Relaxed structures: amorphous Fe64P21Cr10Co5

A learned potential made each cell by melting and quenching, and DFT then relaxed it at 0 K.

A cell of the glass, with its volume free (5 Co, 10 Cr, 64 Fe and 21 P atoms), relaxed in r2SCAN:
100
Lattice="10.6066 0 0 0 10.6066 0 0 0 10.6066" pbc="T T T"
Fe 1.967 9.172 0.118
P 6.391 1.525 0.151
Fe 4.42 2.553 0.213
Fe 10.255 2.709 0.782
Fe 2.935 0.799 0.969
Fe 8.694 6.729 0.999
P 6.608 5.549 1.177
Fe 0.414 5.449 1.342
Fe 2.414 7.062 1.287
Cr 0.208 0.249 1.384
Fe 8.185 1.599 1.513
Fe 10.548 8.155 1.515
Fe 8.381 9.704 1.515
Fe 3.007 4.494 1.598
Co 6.551 7.849 1.563
Fe 8.486 4.149 1.816
Cr 4.171 9.24 1.85
Fe 5.628 3.788 2.052
Fe 4.623 6.41 2.057
Co 5.585 1.04 2.217
Fe 1.554 2.527 2.301
P 3.815 2.537 2.451
Fe 1.893 9.326 2.829
P 6.343 9.63 2.824
P 10.513 3.913 2.894
Fe 9.64 6.138 3.276
Fe 7.101 5.571 3.353
P 0.923 7.316 3.402
Fe 10.094 9.537 3.43
Fe 3.252 0.675 3.533
Fe 9.708 1.853 3.524
Fe 1.787 5.123 3.484
Fe 8.151 8.083 3.582
Cr 7.255 2.71 3.689
Fe 7.887 0.29 3.75
P 1.039 0.743 3.771
Fe 5.335 7.947 3.878
Fe 4.47 4.832 3.994
Fe 3.05 7.194 4.141
Fe 5.002 2.387 4.379
P 3.718 9.362 4.452
Fe 2.448 2.835 4.646
Fe 9.025 4.223 4.607
Fe 5.623 0.124 4.948
P 6.504 6.761 5.158
Fe 10.44 8.088 5.345
Fe 0.45 5.668 5.453
Fe 1.672 9.733 5.457
Cr 9.454 10.364 5.538
Fe 6.77 4.515 5.633
Fe 8.653 6.54 5.577
P 2.671 5.042 5.683
Co 7.125 8.866 5.716
Fe 0.624 1.466 5.86
Fe 8.712 2.225 6.018
Fe 3.44 0.803 6.056
Fe 4.596 6.139 6.058
P 0.064 3.527 6.177
P 6.385 2.341 6.274
Fe 4.273 3.45 6.334
Fe 4.704 8.629 6.385
Cr 2.173 7.334 6.679
Fe 7.261 0.351 6.944
Fe 9.018 4.727 7.199
Co 6.841 6.7 7.313
P 10.336 6.953 7.32
Fe 8.777 8.814 7.337
Fe 2.094 2.856 7.37
P 1.525 0.339 7.48
P 5.065 0.017 7.632
Fe 9.667 0.462 7.874
Fe 5.833 4.462 7.913
Co 3.235 5.193 7.912
Fe 0.833 5.053 7.97
P 4.663 6.934 8.223
Fe 0.652 8.908 8.199
Fe 10.459 2.673 8.348
Fe 8.034 2.631 8.447
Fe 6.206 8.84 8.383
Fe 3.167 9.361 8.366
Fe 5.75 1.986 8.515
Fe 3.335 1.214 8.742
P 3.986 3.362 8.788
P 7.7 5.086 8.903
Fe 8.782 7.09 8.944
Fe 2.558 7.213 9.152
Fe 7.54 0.092 9.384
Cr 1.024 0.697 9.702
Cr 9.743 4.636 9.922
Cr 6.334 6.6 9.854
P 9.409 1.155 10.041
Fe 0.345 7.096 10.036
Fe 9.724 9.318 10.042
Cr 1.892 3.057 10.154
Cr 4.325 5.235 10.235
P 1.904 5.397 10.222
Fe 4.817 10.468 10.156
P 7.488 8.551 10.257
Fe 4.425 8.025 10.419
Fe 6.881 3.719 10.488

A cell of the glass, with its volume free (5 Co, 10 Cr, 64 Fe and 21 P atoms), relaxed in r2SCAN:
100
Lattice="10.6162 0 0 0 10.6162 0 0 0 10.6162" pbc="T T T"
Cr 8.295 4.286 0.041
P 9.496 0.109 0.074
P 6.209 3.36 0.084
Fe 1.124 10.046 0.071
Fe 5.645 5.764 0.313
Fe 1.723 7.595 0.275
Fe 3.596 9.634 0.633
Fe 10.515 6.039 0.863
Fe 7.808 9.516 0.874
Fe 8.014 6.904 1.027
Fe 7.683 1.544 1.184
Fe 2.064 3.316 1.171
Co 10.011 3.164 1.435
Fe 5.767 8.021 1.392
Fe 4.669 2.186 1.573
Fe 9.973 8.603 1.613
Fe 4.178 4.561 1.682
Co 3.714 7.054 1.674
P 2.032 5.536 1.855
Fe 2.472 0.966 1.987
P 1.652 9.302 2.012
Fe 10.574 0.549 2.138
Cr 6.85 3.845 2.186
P 8.892 4.955 2.152
Cr 5.804 10.401 2.201
Fe 5.92 6.244 2.954
Fe 1.306 7.29 2.986
Fe 7.497 8.352 3.06
Co 8.445 10.546 3.101
P 0.685 2.404 3.232
Fe 3.47 9.179 3.267
Fe 8.821 2.5 3.377
Fe 2.928 2.963 3.429
Fe 9.367 6.856 3.379
Fe 0.177 4.778 3.504
P 4.245 0.98 3.617
Fe 6.508 1.768 3.684
Cr 5.186 3.755 3.781
Fe 3.465 6.145 3.843
Fe 0.347 9.477 3.883
Cr 7.848 4.824 4.199
Fe 5.097 7.944 4.573
Fe 10.243 0.985 4.74
Fe 6.586 9.884 4.662
Fe 2.14 0.452 4.796
P 0.266 7.506 4.977
P 8.08 0.983 5.098
Fe 7.292 7.188 5.163
Fe 5.567 5.372 5.261
Fe 2.43 8.277 5.297
Fe 8.91 8.938 5.281
P 3.356 4.262 5.381
Fe 1.554 5.687 5.389
Cr 1.373 2.953 5.516
Fe 9.459 3.333 5.635
Fe 4.234 2.151 5.651
Cr 4.392 10.312 5.654
Fe 6.99 3.064 5.887
Cr 9.546 5.999 5.904
Fe 3.673 6.26 6.41
P 0.707 0.928 6.637
P 7.417 5.22 6.561
Fe 6.422 0.907 6.679
P 4.183 8.443 6.884
P 0.33 4.631 6.979
Fe 0.124 8.399 7.013
Fe 6.54 9.069 6.989
Fe 8.81 1.507 7.221
Fe 4.952 3.916 7.158
Fe 2.184 9.89 7.226
Fe 5.837 6.812 7.307
Cr 8.473 7.075 7.547
Fe 2.736 1.774 7.609
P 8.741 9.365 7.648
Fe 2.419 4.554 7.786
Fe 0.312 2.653 8.041
Fe 8.864 4.151 7.974
P 4.885 1.646 8.133
Fe 2.717 7.351 8.236
Fe 4.629 10.023 8.487
Co 6.887 2.718 8.6
Cr 10.482 10.609 8.571
P 4.36 5.652 8.723
Fe 0.472 6.402 8.651
Fe 6.749 5.238 8.907
P 1.195 8.734 8.959
Fe 7.543 0.042 9.082
P 2.04 3.12 9.502
Fe 7.035 7.882 9.504
Fe 9.006 2.142 9.634
Fe 4.263 3.473 9.604
P 8.95 6.147 9.577
Fe 9.576 8.371 9.739
Co 0.099 4.2 9.844
Fe 4.362 7.701 9.952
Fe 3.07 1.137 10.09
Fe 2.623 5.438 10.228
Fe 5.673 1.139 10.284
P 5.761 9.57 10.399
Fe 0.617 1.714 10.537

A cell of the glass, with its volume free (5 Co, 10 Cr, 64 Fe and 21 P atoms), relaxed in r2SCAN:
100
Lattice="10.6526 0 0 0 10.6526 0 0 0 10.6526" pbc="T T T"
P 1.038 3.939 0.025
P 8.528 9.238 0.011
Cr 4.639 9.671 0.009
Fe 9.721 0.727 0.082
P 2.533 8.06 0.054
Cr 6.808 0.153 0.211
Fe 2.567 5.876 0.208
Cr 0.178 8.725 0.543
P 8.44 5.932 0.744
Co 3.31 1.115 0.82
P 1.101 0.48 1.066
Fe 7.04 4.202 1.084
Cr 4.756 4.883 1.129
P 8.065 1.955 1.209
Cr 9.617 3.81 1.189
Fe 5.64 2.15 1.313
Fe 4.438 7.475 1.356
Fe 6.669 8.462 1.426
Fe 2.583 9.614 1.561
Fe 1.389 2.598 1.84
P 3.68 2.926 2.143
Fe 1.312 5.003 2.058
Fe 10.074 6.668 2.331
Fe 1.781 7.386 2.256
Cr 8.923 9.452 2.29
Fe 4.877 10.45 2.383
Fe 10.07 1.449 2.495
Cr 7.25 0.487 2.978
Fe 3.432 5.674 2.957
Co 5.968 6.378 2.963
Fe 8.084 5.301 3.11
Fe 0.697 9.783 3.149
Fe 7.793 2.962 3.201
P 3.622 8.637 3.23
Fe 2.526 0.87 3.266
Fe 5.539 3.993 3.359
P 7.908 7.617 3.352
Cr 10.468 3.953 3.608
Fe 4.772 1.745 3.997
Fe 2.638 3.52 3.978
Fe 5.756 8.577 3.968
P 0.514 7.574 4.148
P 9.468 0.168 4.224
Fe 1.563 5.637 4.666
P 6.072 0.081 4.938
Fe 9.347 6.358 4.94
Fe 8.026 9.3 4.912
Fe 0.405 1.853 4.965
Fe 4.667 6.069 4.962
Fe 2.731 7.736 5.071
Co 4.031 10.001 5.143
P 8.795 3.766 5.174
P 1.91 10.373 5.232
Fe 6.929 2.223 5.33
Fe 6.79 4.7 5.266
Fe 6.964 7.107 5.57
Fe 4.614 3.542 5.735
Cr 0.025 9.188 5.663
Fe 2.825 1.783 5.762
P 2.284 4.097 6.18
Fe 10.631 4.515 6.347
Fe 9.144 0.272 6.547
Fe 4.797 7.944 6.634
Fe 0.501 7.016 6.7
Co 5.008 1.153 6.764
Fe 6.63 9.57 6.807
Fe 8.452 5.454 7.031
Fe 2.978 6.194 7.05
Fe 8.799 8.194 7.031
Co 1.035 0.295 7.222
Fe 8.731 2.743 7.203
Fe 2.393 8.825 7.287
Fe 1.005 2.617 7.366
Cr 5.533 5.411 7.479
Fe 6.353 3.032 7.568
P 3.018 0.998 7.953
Fe 3.663 3.261 7.995
P 6.961 7.082 7.986
Fe 4.543 9.846 8.15
P 6.499 0.665 8.427
P 10.242 5.767 8.389
Fe 10.576 9.269 8.424
P 10.059 1.223 8.495
Fe 1.66 4.75 8.58
Fe 8.421 10.311 8.71
Fe 1.266 7.353 8.974
Fe 4.077 7.573 9.04
Fe 10.091 3.495 9.075
P 3.977 5.264 9.233
Fe 8.017 4.823 9.339
Fe 6.581 8.783 9.285
Fe 8.936 7.398 9.381
Fe 2.309 10.016 9.525
Fe 4.761 1.531 9.564
Fe 1.473 1.836 9.657
Fe 7.677 2.409 9.679
Fe 5.681 3.79 9.722
Fe 6.186 6.435 10.399
Fe 3.243 3.394 10.516
Fe 10.607 5.979 10.641

A cell of the glass, with its volume free (5 Co, 10 Cr, 64 Fe and 21 P atoms), relaxed in r2SCAN:
100
Lattice="10.6497 0 0 0 10.6497 0 0 0 10.6497" pbc="T T T"
P 1.802 4.662 0.01
Fe 1.292 6.899 0.18
Co 1.675 9.27 0.283
Fe 5.837 10.275 0.293
P 7.667 6.365 0.37
Fe 6.079 2.461 0.522
Fe 0.666 0.829 0.81
P 4.088 1.502 0.897
Co 6.104 4.876 0.909
Fe 7.938 0.762 1.046
Fe 10.587 3.408 0.95
Fe 3.624 5.82 1.067
Fe 8.223 8.828 1.188
Cr 9.771 5.619 1.301
Fe 5.808 7.597 1.344
Fe 2.255 3.122 1.572
Fe 4.09 9.791 1.821
Fe 4.535 3.535 2.053
Fe 0.095 7.908 2.074
P 9.618 1.802 2.216
Fe 1.379 5.519 2.337
Fe 2.687 7.815 2.3
P 1.936 10.181 2.277
Cr 7.481 3.168 2.499
P 6.411 9.672 2.49
Fe 10.055 10.111 2.607
Fe 5.738 1.232 2.716
Fe 7.514 6.032 2.667
P 5.285 5.644 2.888
Cr 3.257 1.388 3.104
Cr 1.002 1.453 3.342
Fe 8.066 0.535 3.449
Fe 10.129 3.817 3.408
Fe 7.942 8.286 3.54
Fe 9.682 6.183 3.709
Fe 5.324 7.942 3.695
Fe 2.128 3.784 3.883
Fe 3.307 5.85 3.869
Fe 1.387 9.403 4.224
P 10.119 8.36 4.308
Fe 4.803 3.613 4.372
P 8.064 4.545 4.365
Co 3.812 10.108 4.504
Fe 1.179 6.833 4.61
P 3.18 7.99 4.682
Fe 6.282 10.209 4.873
P 4.796 1.38 4.997
Fe 6.829 2.406 4.968
P 0.476 2.677 5.166
Fe 5.171 6.219 5.48
P 6.889 8.035 5.561
Fe 0.015 0.495 5.694
P 8.233 0.847 5.717
Fe 8.775 9.398 5.671
Cr 2.593 2.013 5.882
Fe 9.063 2.979 5.912
P 3.387 4.546 5.893
Fe 1.003 4.792 5.967
Fe 9.025 6.933 6.057
P 2.142 10.328 6.18
Fe 4.718 8.591 6.266
Cr 7.113 4.685 6.583
Fe 2.769 6.706 6.598
Fe 0.456 8.782 6.58
Cr 4.886 2.884 6.969
Fe 4.182 0.202 7.095
P 9.657 4.967 7.148
Fe 6.913 9.873 7.215
Fe 7.036 1.768 7.405
Co 6.52 7.156 7.516
Cr 0.458 2.539 7.619
Fe 4.772 5.216 7.725
Fe 9.329 0.503 7.767
Fe 0.587 6.575 7.803
Fe 2.46 4.176 7.959
Cr 8.945 8.512 8.034
Fe 2.582 8.887 8.101
P 4.37 7.417 8.16
P 3.085 1.889 8.256
Fe 8.721 3.295 8.275
Fe 0.975 0.154 8.76
Fe 8.252 5.913 8.76
Fe 5.186 9.39 8.755
Fe 6.303 3.826 8.982
Fe 5.311 1.258 9.064
P 0.591 8.459 9.09
Fe 2.848 6.145 9.211
Fe 10.579 4.69 9.338
Co 7.645 10.459 9.404
P 7.543 1.963 9.637
Fe 7.117 8.19 9.706
Cr 1.579 2.504 9.813
Fe 5.455 6.214 9.804
Fe 3.236 0.105 9.874
Fe 9.82 1.806 9.872
Fe 4.061 3.813 10.041
Fe 9.611 7.342 10.202
Fe 9.807 9.857 10.298
Fe 3.859 8.196 10.528
Fe 8.235 4.022 10.589
